Relaxed structures from a DFT study of the etch step (*NH)3SiF + HF(g) + NH3(g) → (*NH)2SiF2 + *NH2 + NH3(g) (HF breaking the Si-N back bond, with NH3 as the proton's relay; NH in place of three of the site's O neighbours) on α-cristobalite SiO2(101) with 4.9 single silanols per nm²

They can include metastable forms and reference structures, such as a clean host or a free molecule. Learned potentials proposed many of the starting structures, and made any amorphous part.

A slab (F2H22N4O60Si32), relaxed in r2SCAN+rVV10 with the first 40 atoms held:
120
Lattice="12.8567 0 0 -2.0524 12.6918 0 0 0 25" pbc="T T F"
H 7.08 2.814 6
H 3.353 5.987 6
H -0.375 9.16 6
H 8.755 12.333 6
H 1.73 0.184 6.474
H 10.859 3.357 6.474
H 7.132 6.53 6.474
H 3.405 9.703 6.474
O 5.86 1.102 7.332
O 2.133 4.275 7.332
O 11.262 7.448 7.332
O 7.535 10.621 7.332
Si 6.589 2.542 7.355
Si 2.862 5.715 7.355
Si -0.866 8.888 7.355
Si 8.264 12.061 7.355
Si 2.254 0.295 7.843
O 9.267 0.518 7.774
Si 11.383 3.467 7.843
O 5.539 3.691 7.774
Si 7.656 6.64 7.843
O 1.812 6.864 7.774
Si 3.929 9.813 7.843
O 10.941 10.037 7.774
O 0 2.816 7.898
O 9.129 5.989 7.898
O 5.402 9.162 7.898
O 1.675 12.335 7.898
Si 5.232 0.017 8.345
O 2.383 1.84 8.29
Si 1.505 3.19 8.345
O 11.512 5.013 8.29
Si 10.634 6.363 8.345
O 7.785 8.186 8.29
Si 6.907 9.536 8.345
O 4.058 11.358 8.29
O 7.806 2.577 8.414
O 4.078 5.75 8.414
O 0.351 8.923 8.414
O 9.481 12.096 8.414
Si 5.378 4.893 8.845
Si 9.101 1.714 8.855
O 10.406 2.671 8.864
O 6.682 5.845 8.864
Si 1.65 8.062 8.854
O 2.951 9.028 8.871
Si 10.779 11.24 8.851
O -0.772 12.192 8.865
O 5.208 0.646 9.83
O 1.573 3.883 9.797
O 10.667 7.002 9.825
O 6.921 10.165 9.83
O 8.895 1.124 10.346
O 5.189 4.296 10.335
O 1.474 7.473 10.349
O 10.583 10.68 10.353
O 0.244 2.197 11.243
H 4.252 10.907 11.214
Si 4.592 0.469 11.318
Si 0.949 3.647 11.255
O 9.252 5.388 11.33
Si 10.046 6.793 11.294
O 5.646 8.41 11.27
Si 6.304 9.898 11.303
O 1.901 11.669 11.378
O 3.483 1.626 11.591
O -0.112 4.813 11.592
O 9.05 8.013 11.633
N 5.123 11.05 11.716
Si 9.526 1.339 11.825
Si 5.764 4.457 11.837
O 11.026 0.739 11.878
Si 2.019 7.651 11.866
Si -1.723 10.875 11.864
O 7.233 3.8 11.982
O 3.497 7.03 12.033
O -0.256 10.217 12.003
O 9.676 2.921 12.171
O 2.134 9.218 12.246
Si 12.528 1.116 12.304
O 5.873 5.998 12.274
O -1.54 12.434 12.258
O 2.124 3.721 12.368
Si 8.754 4.238 12.353
O 11.236 6.814 12.392
Si 5.038 7.382 12.371
O 7.5 10.011 12.386
Si 1.265 10.571 12.397
N 5.804 0.64 12.495
H 6.03 1.608 12.708
Si 3.385 2.781 12.732
O 4.764 3.623 12.81
Si -0.315 5.927 12.755
O 0.993 6.87 12.848
Si 8.811 9.148 12.766
Si 5.09 12.326 12.834
O 10.098 10.127 12.856
N 8.567 0.537 12.972
O -0.137 1.704 13.814
H 8.746 0.863 13.918
O 8.919 4.841 13.856
O 5.137 8.003 13.862
O 1.302 11.126 13.923
H -0.381 2.621 13.985
O 3.214 2.152 14.226
O -0.58 5.167 14.172
H 6.016 8.208 14.201
O 8.46 8.447 14.193
F 4.837 11.761 14.328
H 2.383 1.698 14.404
H 11.345 5.129 14.422
H 8.862 7.594 14.383
H 2.159 11.131 14.356
H 8.547 4.211 14.511
F 7.888 2.732 15.038
H 4.983 1.87 15.185
H 6.919 2.271 15.327
H 6.002 0.628 15.528
N 5.834 1.617 15.69
H 5.661 1.752 16.679

A slab (F2H22N4O60Si32), relaxed in r2SCAN+rVV10 with the first 40 atoms held:
120
Lattice="12.8567 0 0 -2.0524 12.6918 0 0 0 25" pbc="T T F"
H 7.08 2.814 6
H 3.353 5.987 6
H -0.375 9.16 6
H 8.755 12.333 6
H 1.73 0.184 6.474
H 10.859 3.357 6.474
H 7.132 6.53 6.474
H 3.405 9.703 6.474
O 5.86 1.102 7.332
O 2.133 4.275 7.332
O 11.262 7.448 7.332
O 7.535 10.621 7.332
Si 6.589 2.542 7.355
Si 2.862 5.715 7.355
Si -0.866 8.888 7.355
Si 8.264 12.061 7.355
Si 2.254 0.295 7.843
O 9.267 0.518 7.774
Si 11.383 3.467 7.843
O 5.539 3.691 7.774
Si 7.656 6.64 7.843
O 1.812 6.864 7.774
Si 3.929 9.813 7.843
O 10.941 10.037 7.774
O 0 2.816 7.898
O 9.129 5.989 7.898
O 5.402 9.162 7.898
O 1.675 12.335 7.898
Si 5.232 0.017 8.345
O 2.383 1.84 8.29
Si 1.505 3.19 8.345
O 11.512 5.013 8.29
Si 10.634 6.363 8.345
O 7.785 8.186 8.29
Si 6.907 9.536 8.345
O 4.058 11.358 8.29
O 7.806 2.577 8.414
O 4.078 5.75 8.414
O 0.351 8.923 8.414
O 9.481 12.096 8.414
Si 9.105 1.716 8.849
Si 10.779 11.239 8.845
O 10.405 2.676 8.865
Si 5.378 4.89 8.853
O 6.681 5.845 8.863
Si 1.65 8.064 8.852
O 2.953 9.025 8.871
O -0.775 12.192 8.862
O 5.23 0.633 9.846
O 1.538 3.898 9.788
O 10.64 7.001 9.831
O 6.939 10.159 9.828
O 8.928 1.11 10.341
O 5.212 4.29 10.346
O 1.458 7.482 10.344
O 10.567 10.652 10.331
O 0.167 2.222 11.214
Si 0.884 3.67 11.235
O 5.605 8.405 11.24
Si 4.545 0.467 11.308
O 9.169 5.427 11.325
Si 9.99 6.824 11.292
Si 6.258 9.892 11.27
H 4.145 10.775 11.274
O 1.743 11.706 11.281
O 3.482 1.66 11.603
O -0.17 4.849 11.568
O 9.015 8.064 11.628
N 5.058 11.033 11.635
Si 9.508 1.339 11.834
Si -1.746 10.885 11.836
Si 5.694 4.472 11.88
Si 1.972 7.703 11.866
O -0.314 10.174 12.028
O 11.005 0.777 12.061
O 9.594 2.934 12.119
O 7.169 3.851 12.14
O 3.441 7.07 12.062
O -1.532 12.454 12.148
O 2.098 9.276 12.212
Si 12.553 1.138 12.324
O 2.049 3.75 12.346
O 5.81 6.024 12.282
Si 8.715 4.264 12.352
O 11.161 6.827 12.411
Si 4.988 7.411 12.372
O 7.425 10.027 12.39
Si 1.202 10.62 12.366
N 5.715 0.523 12.543
Si -0.367 5.96 12.733
Si 3.299 2.804 12.753
O 4.659 3.687 12.84
O 0.918 6.935 12.83
Si 8.768 9.206 12.755
O 10.034 10.208 12.838
Si 5.033 12.257 12.807
N 8.548 0.468 12.957
H 5.394 0.944 13.422
H 9.165 0.004 13.62
O -0.079 1.757 13.81
O 5.103 8.061 13.847
O 8.907 4.755 13.901
O 1.23 11.208 13.87
H 0.835 1.74 14.141
O -0.722 5.229 14.148
O 2.887 2.179 14.181
H 9.826 4.87 14.181
H 5.977 8.277 14.189
O 8.434 8.547 14.205
H 2.028 11.594 14.242
F 4.918 11.648 14.285
H 7.784 1.827 14.398
H -0.213 4.446 14.382
H 9.083 7.966 14.605
H 3.643 1.816 14.712
H 7.307 3.329 14.893
N 7.267 2.339 15.125
F 5.067 1.321 15.159
H 6.166 1.901 15.176
H 7.74 2.199 16.01

A slab (F2H22N4O60Si32), relaxed in r2SCAN+rVV10 with the first 40 atoms held:
120
Lattice="12.8567 0 0 -2.0524 12.6918 0 0 0 25" pbc="T T F"
H 7.08 2.814 6
H 3.353 5.987 6
H -0.375 9.16 6
H 8.755 12.333 6
H 1.73 0.184 6.474
H 10.859 3.357 6.474
H 7.132 6.53 6.474
H 3.405 9.703 6.474
O 5.86 1.102 7.332
O 2.133 4.275 7.332
O 11.262 7.448 7.332
O 7.535 10.621 7.332
Si 6.589 2.542 7.355
Si 2.862 5.715 7.355
Si -0.866 8.888 7.355
Si 8.264 12.061 7.355
Si 2.254 0.295 7.843
O 9.267 0.518 7.774
Si 11.383 3.467 7.843
O 5.539 3.691 7.774
Si 7.656 6.64 7.843
O 1.812 6.864 7.774
Si 3.929 9.813 7.843
O 10.941 10.037 7.774
O 0 2.816 7.898
O 9.129 5.989 7.898
O 5.402 9.162 7.898
O 1.675 12.335 7.898
Si 5.232 0.017 8.345
O 2.383 1.84 8.29
Si 1.505 3.19 8.345
O 11.512 5.013 8.29
Si 10.634 6.363 8.345
O 7.785 8.186 8.29
Si 6.907 9.536 8.345
O 4.058 11.358 8.29
O 7.806 2.577 8.414
O 4.078 5.75 8.414
O 0.351 8.923 8.414
O 9.481 12.096 8.414
Si 9.101 1.716 8.859
O 10.408 2.671 8.864
Si 5.377 4.89 8.851
O 6.68 5.845 8.864
Si 1.649 8.064 8.855
O 2.952 9.025 8.872
Si 10.779 11.241 8.851
O -0.77 12.19 8.864
O 5.239 0.645 9.827
O 1.563 3.884 9.797
O 10.667 7.005 9.823
O 6.912 10.139 9.842
O 5.188 4.293 10.344
O 8.886 1.149 10.356
O 1.455 7.499 10.357
O 10.577 10.695 10.358
O 0.235 2.147 11.188
Si 0.912 3.612 11.239
O 9.172 5.359 11.216
O 5.569 8.38 11.248
Si 4.585 0.441 11.288
Si 9.988 6.757 11.259
Si 6.241 9.867 11.292
H 4.15 10.793 11.269
O 1.87 11.643 11.302
O 3.468 1.593 11.534
O -0.164 4.766 11.575
O 8.992 7.982 11.595
N 5.049 11.008 11.69
Si 9.471 1.344 11.86
Si 5.686 4.443 11.876
Si 1.935 7.667 11.896
Si 11.085 10.89 11.883
O 10.985 0.793 11.965
O 7.169 3.843 12.096
O 3.411 7.054 12.105
O -0.3 10.25 12.06
O 9.596 2.935 12.194
Si 12.5 1.148 12.326
Si 8.71 4.27 12.335
O 5.763 5.986 12.318
O 2.055 9.227 12.311
O -1.598 12.441 12.302
O 2.076 3.69 12.365
O 11.144 6.745 12.393
Si 4.963 7.387 12.383
O 7.424 9.952 12.403
Si 1.23 10.613 12.391
N 5.755 0.585 12.511
Si 3.31 2.707 12.706
Si -0.393 5.873 12.739
Si 8.764 9.112 12.731
O 4.677 3.576 12.812
O 0.88 6.871 12.831
O 10.034 10.105 12.833
Si 5.053 12.279 12.827
H 5.884 1.521 12.882
N 8.538 0.465 12.964
H 9.077 0.261 13.82
O -0.197 1.901 13.765
O 8.904 4.954 13.806
O 5.143 8.043 13.86
O 1.337 11.288 13.873
O 2.93 1.969 14.108
O -0.724 5.12 14.143
H 3.222 1.055 14.21
H 0.667 1.804 14.188
H -0.441 4.199 14.219
H 9.795 4.878 14.175
H 8.796 7.46 14.248
H 6.052 8.067 14.182
O 8.463 8.361 14.159
H 2.202 11.24 14.294
F 4.82 11.637 14.292
F 8.06 12.492 15.162
H 6.116 10.323 15.419
H 7.65 11.615 15.498
H 7.569 9.568 15.611
N 7.011 10.367 15.898
H 6.838 10.302 16.893

A slab (F2H22N4O60Si32), relaxed in r2SCAN+rVV10 with the first 40 atoms held:
120
Lattice="12.8567 0 0 -2.0524 12.6918 0 0 0 25" pbc="T T F"
H 7.08 2.814 6
H 3.353 5.987 6
H -0.375 9.16 6
H 8.755 12.333 6
H 1.73 0.184 6.474
H 10.859 3.357 6.474
H 7.132 6.53 6.474
H 3.405 9.703 6.474
O 5.86 1.102 7.332
O 2.133 4.275 7.332
O 11.262 7.448 7.332
O 7.535 10.621 7.332
Si 6.589 2.542 7.355
Si 2.862 5.715 7.355
Si -0.866 8.888 7.355
Si 8.264 12.061 7.355
Si 2.254 0.295 7.843
O 9.267 0.518 7.774
Si 11.383 3.467 7.843
O 5.539 3.691 7.774
Si 7.656 6.64 7.843
O 1.812 6.864 7.774
Si 3.929 9.813 7.843
O 10.941 10.037 7.774
O 0 2.816 7.898
O 9.129 5.989 7.898
O 5.402 9.162 7.898
O 1.675 12.335 7.898
Si 5.232 0.017 8.345
O 2.383 1.84 8.29
Si 1.505 3.19 8.345
O 11.512 5.013 8.29
Si 10.634 6.363 8.345
O 7.785 8.186 8.29
Si 6.907 9.536 8.345
O 4.058 11.358 8.29
O 7.806 2.577 8.414
O 4.078 5.75 8.414
O 0.351 8.923 8.414
O 9.481 12.096 8.414
Si 9.101 1.715 8.859
O 10.407 2.67 8.863
Si 5.378 4.89 8.851
O 6.68 5.846 8.864
Si 1.649 8.064 8.854
O 2.953 9.025 8.872
Si 10.779 11.241 8.851
O -0.77 12.19 8.864
O 5.237 0.644 9.828
O 1.565 3.886 9.796
O 10.666 7.005 9.824
O 6.912 10.142 9.841
O 5.19 4.294 10.344
O 8.89 1.143 10.355
O 1.453 7.494 10.354
O 10.579 10.692 10.356
O 0.237 2.15 11.185
Si 0.913 3.614 11.237
O 9.173 5.364 11.224
Si 4.589 0.445 11.293
Si 9.992 6.76 11.263
O 5.574 8.385 11.251
Si 6.244 9.872 11.293
H 4.149 10.789 11.285
O 1.873 11.648 11.315
O 3.473 1.599 11.539
O -0.162 4.768 11.575
O 8.999 7.987 11.602
N 5.051 11.011 11.695
Si 9.478 1.342 11.858
Si 5.692 4.446 11.875
Si 1.941 7.663 11.89
Si 11.093 10.89 11.878
O 10.992 0.79 11.966
O 7.172 3.841 12.093
O 3.416 7.047 12.092
O -0.294 10.245 12.053
O 9.603 2.935 12.184
Si 12.508 1.147 12.322
Si 8.714 4.267 12.335
O 5.774 5.989 12.314
O 2.066 9.225 12.3
O -1.586 12.442 12.291
O 2.077 3.694 12.364
O 11.15 6.748 12.395
Si 4.966 7.386 12.38
O 7.43 9.96 12.401
Si 1.236 10.607 12.393
N 5.762 0.592 12.513
Si 3.314 2.716 12.707
Si -0.387 5.875 12.739
Si 8.77 9.121 12.732
O 4.68 3.585 12.812
O 0.887 6.872 12.83
O 10.041 10.113 12.834
Si 5.058 12.283 12.831
H 5.9 1.531 12.871
N 8.544 0.468 12.963
H 9.079 0.276 13.824
O -0.183 1.897 13.762
O 8.907 4.936 13.812
O 5.129 8.039 13.86
O 1.34 11.262 13.883
O 2.929 1.987 14.114
O -0.716 5.123 14.144
H 3.264 1.093 14.248
H 0.683 1.799 14.181
H -0.425 4.206 14.225
H 9.797 4.86 14.182
H 6.034 8.076 14.19
O 8.464 8.383 14.165
H 8.819 7.494 14.278
H 2.195 11.182 14.319
F 4.827 11.643 14.297
F 8.055 12.535 15.182
H 6.115 10.374 15.481
H 7.661 11.653 15.518
H 7.569 9.602 15.582
N 7.031 10.397 15.917
H 6.908 10.307 16.917

A slab (F2H19N3O60Si32), relaxed in r2SCAN+rVV10 with the first 40 atoms held:
116
Lattice="12.8567 0 0 -2.0524 12.6918 0 0 0 25" pbc="T T F"
H 7.08 2.814 6
H 3.353 5.987 6
H -0.375 9.16 6
H 8.755 12.333 6
H 1.73 0.184 6.474
H 10.859 3.357 6.474
H 7.132 6.53 6.474
H 3.405 9.703 6.474
O 5.86 1.102 7.332
O 2.133 4.275 7.332
O 11.262 7.448 7.332
O 7.535 10.621 7.332
Si 6.589 2.542 7.355
Si 2.862 5.715 7.355
Si -0.866 8.888 7.355
Si 8.264 12.061 7.355
Si 2.254 0.295 7.843
O 9.267 0.518 7.774
Si 11.383 3.467 7.843
O 5.539 3.691 7.774
Si 7.656 6.64 7.843
O 1.812 6.864 7.774
Si 3.929 9.813 7.843
O 10.941 10.037 7.774
O 0 2.816 7.898
O 9.129 5.989 7.898
O 5.402 9.162 7.898
O 1.675 12.335 7.898
Si 5.232 0.017 8.345
O 2.383 1.84 8.29
Si 1.505 3.19 8.345
O 11.512 5.013 8.29
Si 10.634 6.363 8.345
O 7.785 8.186 8.29
Si 6.907 9.536 8.345
O 4.058 11.358 8.29
O 7.806 2.577 8.414
O 4.078 5.75 8.414
O 0.351 8.923 8.414
O 9.481 12.096 8.414
Si 9.106 1.718 8.846
Si 5.376 4.894 8.85
Si 10.775 11.24 8.849
O 10.411 2.664 8.855
O 6.678 5.847 8.861
Si 1.645 8.06 8.852
O 2.951 9.016 8.865
O -0.77 12.184 8.863
O 1.587 3.911 9.781
O 10.69 7.023 9.812
O 5.258 0.581 9.87
O 6.94 10.118 9.854
O 5.195 4.306 10.345
O 1.411 7.457 10.331
O 10.502 10.72 10.348
O 8.929 1.136 10.354
H 5.589 12.08 10.986
O 0.243 2.191 11.15
Si 0.931 3.649 11.218
Si 4.539 0.389 11.316
O 8.968 5.672 11.252
Si 10 6.915 11.259
Si 6.301 9.928 11.329
O 1.747 11.642 11.329
O 5.436 8.552 11.375
O 3.515 1.637 11.508
O -0.166 4.775 11.55
O 9.17 8.246 11.57
N 5.385 11.328 11.638
O 9.711 3.241 11.729
Si 9.559 1.632 11.778
Si 5.697 4.496 11.872
Si 1.892 7.628 11.866
Si 11.05 10.942 11.852
O 10.982 0.909 12.016
O 3.377 7.028 12.038
O -0.388 10.198 11.96
O 7.187 3.889 12.082
Si 8.716 4.419 12.232
O -1.56 12.501 12.201
Si 12.542 1.196 12.298
O 2.094 3.715 12.344
O 5.759 6.053 12.283
O 1.947 9.181 12.28
O 11.139 6.734 12.387
Si 4.9 7.418 12.409
Si 1.123 10.56 12.373
O 7.417 9.882 12.498
N 5.603 0.438 12.669
Si 3.339 2.744 12.683
Si -0.411 5.855 12.733
O 4.7 3.621 12.815
O 0.878 6.823 12.837
Si 8.842 9.208 12.832
H 5.923 1.362 12.933
O 9.997 10.334 12.91
Si 4.626 11.865 13.043
N 8.55 1.186 13.077
H 8.062 1.941 13.542
F 3.777 10.569 13.514
H 9.013 0.635 13.787
O -0.116 1.904 13.755
O 8.954 4.764 13.793
O 5.096 7.914 13.942
O 1.098 11.188 13.877
H 0.784 1.855 14.113
O 2.929 2.007 14.079
H 9.855 4.965 14.084
O -0.766 5.086 14.12
H 3.293 1.127 14.229
H -0.436 4.186 14.227
H 4.681 8.751 14.176
O 8.805 8.442 14.25
H 1.876 10.994 14.405
F 5.373 12.035 14.439
H 8.002 7.97 14.484
